Relaxed structures from a DFT study of interstitial H near the interface of orthorhombic Hf0.5Zr0.5O2(100) on amorphous SiO2

They can include metastable forms and reference structures, such as a clean host or a free molecule. Learned potentials proposed many of the starting structures, and made any amorphous part.

A periodic cell (HHf50O348Si74Zr50, charge +1), relaxed in HSE06:
523
Lattice="11.3553 11.343 0 -11.2586 11.343 0 0 0 25.8547" pbc="T T T"
O -1.6 7.97 0.015
O -1.557 19.329 0.037
O 2.89 5.97 0.147
O -0.113 10.264 0.051
O -0.027 21.58 0.091
O 4.955 7.642 0.243
O -6.34 7.677 0.249
O -4.518 12.419 0.171
O 6.799 12.407 0.187
O 2.945 17.36 0.16
O 0.377 6.789 0.326
O 7.27 8.845 0.262
O -4.026 8.858 0.257
O -8.792 10.966 0.327
O -1.94 13.235 0.289
O 9.376 13.216 0.272
O 0.415 18.131 0.317
O 2.447 10.911 0.371
O -6.329 15.497 0.395
O 4.962 15.484 0.411
Zr -2.165 4.112 0.966
Hf 1.129 5.01 1.023
Zr 2.465 13.178 0.965
Zr -2.132 15.476 0.964
Hf 1.157 16.321 0.961
Hf -7.727 9.289 1.066
Hf 3.555 9.289 1.062
Zr -8.91 13.148 1.095
Zr -0.009 8.605 1.201
Zr 0.04 19.911 1.244
Zr 4.651 5.84 1.315
Zr -4.461 10.699 1.286
Zr 6.827 10.684 1.292
Zr 4.704 17.188 1.302
Hf -3.068 7.392 1.398
Hf 10.486 11.934 1.45
Hf -0.791 11.953 1.446
Hf -5.334 14.145 1.369
Hf 5.969 14.128 1.371
Hf -3.033 18.742 1.411
O -7.027 12.969 1.745
O -2.515 10.761 1.756
O 8.789 10.75 1.753
O 4.294 12.964 1.79
O -0.366 3.685 1.851
O -4.706 6.208 1.866
O 1.859 8.447 1.893
O -0.339 15.069 1.855
O -4.666 17.554 1.883
O 1.926 19.839 1.894
O -5.987 10.094 2.394
O 5.307 10.082 2.408
O -3.572 14.679 2.439
O 7.746 14.666 2.439
O 2.067 14.753 2.45
O 0.92 1.082 2.461
O 2.021 3.364 2.486
O 0.982 12.439 2.467
O -2.411 5.608 2.59
O 3.149 5.563 2.625
O -1.395 7.932 2.561
O -2.368 16.958 2.595
O -1.365 19.274 2.583
O -7.147 7.922 2.665
O 4.153 7.896 2.668
O -0.278 10.235 2.691
O -4.795 12.382 2.744
O 3.251 16.933 2.653
O -0.239 21.575 2.714
O 6.52 12.361 2.757
O 0.692 6.124 2.919
O 0.755 17.534 2.929
O -3.813 8.697 2.952
O 7.482 8.709 2.959
O 3.01 10.746 3.026
O -8.299 10.792 3.005
O -5.977 15.417 2.99
O 5.348 15.399 3.002
O -1.517 1.626 3.108
O -1.464 12.986 3.106
Zr 2.423 7.33 3.629
Zr -6.656 11.857 3.624
Zr 4.633 11.852 3.62
Zr 0.309 14.197 3.627
Zr 2.48 18.672 3.628
Zr 0.226 2.853 3.659
Zr -4.243 5.12 3.655
Zr -2.037 9.699 3.729
Zr 9.261 9.694 3.747
Zr -4.193 16.47 3.665
Hf 3.435 4.085 4.034
Hf -1.01 6.313 4.027
Hf -5.643 8.593 3.965
Hf 5.65 8.596 3.97
Hf -10.046 10.866 4.004
Hf 1.256 10.887 3.99
Hf -3.305 13.164 4.029
Hf 7.989 13.16 4.036
Hf 3.483 15.426 4.022
Hf -0.95 17.648 4.031
O -0.961 4.255 4.527
O -5.462 6.543 4.471
O 5.837 6.543 4.478
O 1.258 8.797 4.499
O -3.198 11.112 4.524
O 8.116 11.114 4.542
O -7.727 13.346 4.463
O 3.568 13.342 4.468
O -0.901 15.599 4.529
O 1.322 20.146 4.513
O 0.521 1.275 5.024
O -6.233 10.351 5.016
O 5.073 10.351 5.03
O 0.565 12.633 5.032
O 2.767 5.819 5.11
O -1.73 8.102 5.056
O -3.955 14.911 5.059
O 7.353 14.913 5.064
O 2.812 17.166 5.116
O -1.679 19.441 5.067
O 1.686 3.551 5.241
O -2.822 5.833 5.223
O 1.74 14.899 5.235
O -2.778 17.174 5.226
O -7.343 8.085 5.267
O 3.952 8.086 5.266
O -0.581 10.383 5.273
O -5.052 12.642 5.344
O -0.53 21.718 5.289
O 6.258 12.644 5.353
O 0.205 6.543 5.701
O -4.328 8.834 5.66
O 6.98 8.832 5.662
O -8.808 11.101 5.705
O 2.488 11.102 5.708
O 9.242 13.385 5.748
O -6.56 15.618 5.711
O 4.744 15.617 5.711
O 0.251 17.888 5.715
O -2.077 13.381 5.751
Zr -2.202 4.091 6.315
Zr 4.581 6.354 6.291
Zr 0.081 8.638 6.276
Zr -4.444 10.896 6.291
Zr 6.859 10.894 6.298
Zr -8.943 13.146 6.293
Zr 2.362 13.15 6.29
Zr -2.145 15.432 6.308
Zr 4.629 17.693 6.289
Zr 0.129 19.975 6.289
Hf -3.184 7.437 6.597
Hf -7.648 9.685 6.618
Hf 3.654 9.69 6.618
Hf -0.888 11.986 6.616
Hf 10.412 11.981 6.622
Hf -3.134 18.779 6.601
Hf 1.366 5.143 6.663
Hf -5.395 14.231 6.67
Hf 5.906 14.232 6.673
Hf 1.418 16.486 6.663
O -4.877 6.254 7.112
O 1.925 8.583 7.132
O -4.829 17.599 7.114
O 1.977 19.93 7.139
O -0.361 4.004 7.171
O -2.626 10.856 7.176
O 8.679 10.857 7.187
O -7.121 13.108 7.189
O 4.184 13.106 7.193
O -0.31 15.345 7.174
O 0.829 1.145 7.587
O -1.409 7.968 7.636
O -5.896 10.251 7.646
O 0.88 12.489 7.594
O -1.362 19.312 7.646
O 3.146 5.677 7.684
O 5.408 10.249 7.654
O -3.628 14.793 7.718
O 7.676 14.791 7.721
O 3.197 17.021 7.688
O -2.535 5.705 7.843
O -0.271 10.232 7.827
O -2.483 17.048 7.845
O -0.224 21.573 7.837
O 1.989 3.409 7.939
O -7.032 7.997 7.87
O 4.273 7.996 7.867
O 2.038 14.754 7.941
O -4.736 12.521 7.984
O 6.569 12.519 7.991
O 0.761 6.291 8.332
O -3.783 8.592 8.315
O 7.524 8.592 8.318
O 0.811 17.636 8.336
O -1.53 1.778 8.418
O -8.232 10.844 8.364
O 3.073 10.841 8.367
O -1.48 13.121 8.415
O -6.01 15.324 8.415
O 5.295 15.325 8.418
Zr -4.365 5.235 8.919
Zr 2.505 7.448 8.882
Zr -2.079 9.753 8.887
Zr 9.227 9.752 8.895
Zr -4.314 16.577 8.917
Zr 2.555 18.789 8.886
Zr 0.182 2.898 8.953
Zr -6.51 11.997 8.964
Zr 4.794 11.996 8.968
Zr 0.231 14.24 8.955
Hf 1.226 10.837 9.15
Hf -1.093 6.433 9.182
Hf -10.078 10.833 9.152
Hf -1.042 17.776 9.185
Hf -5.596 8.721 9.291
Hf 5.709 8.722 9.292
Hf 3.429 4.05 9.353
Hf -3.32 13.285 9.355
Hf 7.985 13.285 9.359
Hf 3.476 15.393 9.358
O -5.596 6.63 9.684
O 5.713 6.63 9.683
O 1.22 8.786 9.652
O 1.27 20.127 9.658
O -0.985 4.373 9.825
O -0.933 15.716 9.828
O -2.995 11.296 9.97
O 8.315 11.298 9.98
O -7.711 13.329 9.995
O 3.593 13.328 9.999
O 0.653 1.232 10.094
O 0.693 12.575 10.103
O 2.739 5.844 10.249
O -1.698 8.174 10.226
O -6.129 10.487 10.239
O 5.174 10.486 10.245
O -1.648 19.516 10.232
O 2.786 17.187 10.254
O -2.886 5.99 10.4
O -0.584 10.395 10.362
O -3.947 15.067 10.409
O 7.358 15.067 10.409
O -2.836 17.332 10.4
O -0.534 21.739 10.369
O -7.407 8.219 10.546
O 3.9 8.218 10.543
O 1.614 3.56 10.623
O -5.053 12.815 10.634
O 6.253 12.814 10.638
O 1.663 14.901 10.631
O -4.274 8.981 10.934
O 7.034 8.982 10.935
O 0.016 6.575 11.005
O -6.587 15.67 11.045
O 4.72 15.672 11.048
O 0.066 17.917 11.011
O -2.138 2.234 11.141
O -9.029 10.863 11.117
O 2.275 10.865 11.117
O -2.088 13.576 11.137
Zr 4.461 6.424 11.445
Zr 0.131 8.684 11.444
Zr 4.508 17.769 11.448
Zr 0.18 20.027 11.45
Zr -2.261 4.298 11.495
Zr -9.077 12.909 11.512
Zr 2.227 12.909 11.518
Zr -2.21 15.64 11.496
Zr -4.565 10.985 11.685
Zr 6.739 10.984 11.69
Hf -1.27 11.773 11.666
Hf 10.029 11.771 11.669
Hf 1.235 5.284 11.849
Hf -3.069 7.581 11.832
Hf -3.02 18.923 11.833
Hf 1.282 16.625 11.857
O -4.92 6.412 12.15
O 6.388 6.407 12.15
Hf -5.349 14.41 12.112
Hf 5.954 14.409 12.116
O 1.82 8.261 12.283
Hf -7.955 9.522 12.323
Hf 3.352 9.521 12.316
O 1.868 19.607 12.291
O -0.439 4.012 12.51
O -0.392 15.352 12.519
O 0.274 1.503 12.591
O 8.452 11.149 12.599
O -2.851 11.15 12.591
O 0.322 12.846 12.601
O 3.008 5.838 12.826
O 3.055 17.184 12.831
O -1.413 8.208 12.877
O -0.343 10.351 12.941
O -1.365 19.55 12.881
O -0.299 21.696 12.946
O -2.527 5.829 12.989
O -7.795 12.353 12.969
O 3.51 12.353 12.972
O -2.476 17.172 12.987
O -6.14 10.419 13.082
O 5.164 10.417 13.082
O -5.18 12.634 13.138
O 6.123 12.633 13.14
O -6.687 7.771 13.176
O 4.621 7.767 13.174
O -3.803 15.182 13.225
O 7.5 15.183 13.224
O 1.894 3.294 13.264
O 1.939 14.637 13.279
Si 0.283 2.887 13.402
Si 0.328 14.229 13.415
O -4.014 8.32 13.52
O 7.292 8.317 13.52
Si -5.196 7.274 13.564
Si 6.111 7.269 13.564
O -6.728 14.78 13.569
O 4.576 14.782 13.571
O 0.804 5.869 13.766
Si -6.472 11.873 13.783
Si 4.832 11.87 13.786
O 0.852 17.212 13.774
Si -0.972 9.301 14.018
Si -0.927 20.644 14.022
Si -3.497 5.184 14.142
Si -3.443 16.527 14.141
O -8.599 9.879 14.185
O 2.707 9.876 14.178
Si 2.277 6.144 14.317
Si 2.327 17.489 14.324
Si 3.163 3.527 14.378
Si 3.213 14.871 14.388
O -4.818 6.058 14.607
O -4.766 17.397 14.607
O 0.306 8.743 14.815
O 0.352 20.092 14.822
O -0.268 2.686 14.855
O -0.229 14.023 14.866
O -2.101 9.614 15.132
O 9.199 9.609 15.134
O 2.893 4.906 15.165
O 2.53 7.459 15.192
Si 1.873 8.946 15.182
O 2.946 16.253 15.171
O 2.576 18.805 15.199
Si 1.921 20.292 15.188
O -6.508 12.027 15.41
O 4.798 12.021 15.411
O -2.628 5.002 15.486
O -8.401 13.713 15.472
O 2.916 13.718 15.487
O -2.566 16.349 15.482
O -10.899 11.646 15.982
O 0.393 11.642 15.992
Si -0.24 1.78 16.189
Si -0.211 13.116 16.201
Si -7.171 13.181 16.367
Si 4.15 13.179 16.375
O -1.798 7.363 16.45
O -6.214 14.494 16.549
O 5.122 14.482 16.547
O -1.741 18.708 16.461
Si -2.093 8.952 16.626
O -1.764 12.93 16.602
O 9.566 12.94 16.595
Si -2.048 20.296 16.63
Si -1.908 5.779 16.724
O 1.782 9.561 16.697
Si -1.858 17.122 16.728
O 1.827 20.909 16.705
O -0.511 5.023 17.042
O -0.468 16.363 17.067
Si 0.587 21.848 17.149
Si 0.544 10.498 17.154
O 0.553 2.652 17.295
O 0.575 13.983 17.313
O -3.783 14.407 17.344
O -3.517 9.153 17.425
O 7.79 9.151 17.433
O -0.856 9.683 17.396
O 7.55 14.391 17.363
O -0.814 21.04 17.394
Si -5.24 14.918 17.765
Si 6.089 14.905 17.77
O -7.61 12.744 17.874
O 3.716 12.744 17.881
Si -2.57 13.51 17.869
Si 8.773 13.504 17.877
Si -0.216 3.825 18.103
O -2.68 5.573 18.112
Si -0.189 15.157 18.126
O -2.653 16.914 18.102
O -5.188 16.491 18.165
O 6.142 16.482 18.157
O -10.482 11.348 18.508
O 0.853 11.326 18.513
O -1.549 3.101 18.706
O -3.174 12.277 18.703
O 8.213 12.253 18.71
O -1.537 14.441 18.708
Si -4.226 8.911 18.89
Si 7.093 8.916 18.906
Si -3.977 5.803 19.006
Si -3.94 17.15 19.005
O -5.729 14.081 19.06
O 5.601 14.076 19.065
O -5.838 9.069 19.189
O 5.486 9.083 19.208
O 0.677 4.35 19.315
O -4.011 7.375 19.286
O 7.298 7.376 19.297
Si -7.048 13.2 19.34
Si 4.289 13.184 19.351
O 0.695 15.663 19.351
O 1.26 6.926 19.681
O 1.336 18.221 19.691
O -3.506 9.943 19.905
O 7.844 9.932 19.916
Si 0.319 10.959 19.992
Si -2.808 11.39 19.994
Si 8.533 11.383 20.024
O 0.631 20.697 20.03
Si 0.383 22.271 19.986
O 0.573 9.391 20.111
O -1.237 11.241 20.124
O 4.73 11.867 20.148
O 10.105 11.237 20.227
O -6.629 11.888 20.163
Si 1.163 5.458 20.347
O -3.844 5.063 20.429
O -8.213 8.703 20.421
O 3.1 8.711 20.417
O -7.998 14.022 20.386
O 3.341 14 20.399
O -3.802 16.398 20.422
Si 1.205 16.763 20.383
Si 1.561 8.241 20.582
Si -6.609 8.785 20.608
Si 4.703 8.8 20.622
Si 1.605 19.558 20.562
O 2.648 5.138 20.873
O 2.67 16.423 20.935
O -10.167 11.721 21.135
O 1.034 11.806 21.148
O -6.182 15.686 21.24
O 5.123 15.706 21.23
O -3.298 12.192 21.284
O 8.007 12.203 21.284
Si 3.55 3.935 21.397
O -6.091 7.451 21.364
O 5.213 7.452 21.366
Si 3.614 15.239 21.44
O 0.209 5.512 21.659
O -6.253 9.939 21.698
O 5.058 9.941 21.72
Si -6.572 11.502 21.727
Si 4.721 11.508 21.73
Si -4.672 15.954 21.701
Si 6.631 15.956 21.702
O 0.233 16.87 21.677
O 1.09 7.927 22.104
O 1.103 19.295 22.084
O -4.038 14.587 22.26
O 7.269 14.593 22.261
O 3.298 11.761 22.391
Si -4.015 12.997 22.442
Si 7.272 12.999 22.441
O -7.954 11.767 22.506
Si -9.556 11.944 22.587
Si 1.729 12 22.576
O -5.517 12.395 22.57
O 5.777 12.408 22.556
O -4.794 5.766 22.841
Si 0.475 6.607 22.831
O -4.746 17.106 22.837
Si 0.506 17.977 22.835
Si -5.819 7.019 22.903
Si 5.485 7.018 22.902
O 3.294 3.704 22.996
O 3.413 15 23.037
O 1.397 2.071 23.208
O 1.431 13.473 23.178
O -0.876 6.742 23.698
O 4.112 6.666 23.661
O -10.078 10.883 23.698
O 1.214 10.922 23.683
O 4.163 18.032 23.67
O -0.845 18.122 23.701
O -5.111 8.217 23.758
O 6.187 8.209 23.767
O -3.172 12.745 23.801
O 8.123 12.741 23.798
O 1.641 6.188 23.853
O 1.682 17.586 23.854
Si 2.474 2.893 24.113
Si 2.551 14.189 24.147
H -7.361 12.42 24.451
Si 2.846 6.925 24.666
Si 2.895 18.299 24.669
O -7.801 13.146 24.906
O 3.348 13.077 24.986
O 2.68 8.448 25.172
O 2.743 19.829 25.169
Si -1.075 6.429 25.291
Si -5.404 8.69 25.255
Si 5.888 8.67 25.267
Si -10.157 11.068 25.289
Si 1.138 11.1 25.269
Si 7.984 13.244 25.299
Si -3.318 13.255 25.301
Si -1.052 17.793 25.289
O 1.949 3.486 25.55
O 1.924 14.927 25.506
O -0.564 16.151 25.548
O -0.566 4.794 25.571
O -6.074 10.123 25.616
O 5.217 10.093 25.651
O 7.512 14.745 25.669
O -3.804 14.754 25.662
O 0.623 1.202 25.794
O -2.62 5.877 25.838
O 0.643 12.563 25.801
O -2.601 17.245 25.838
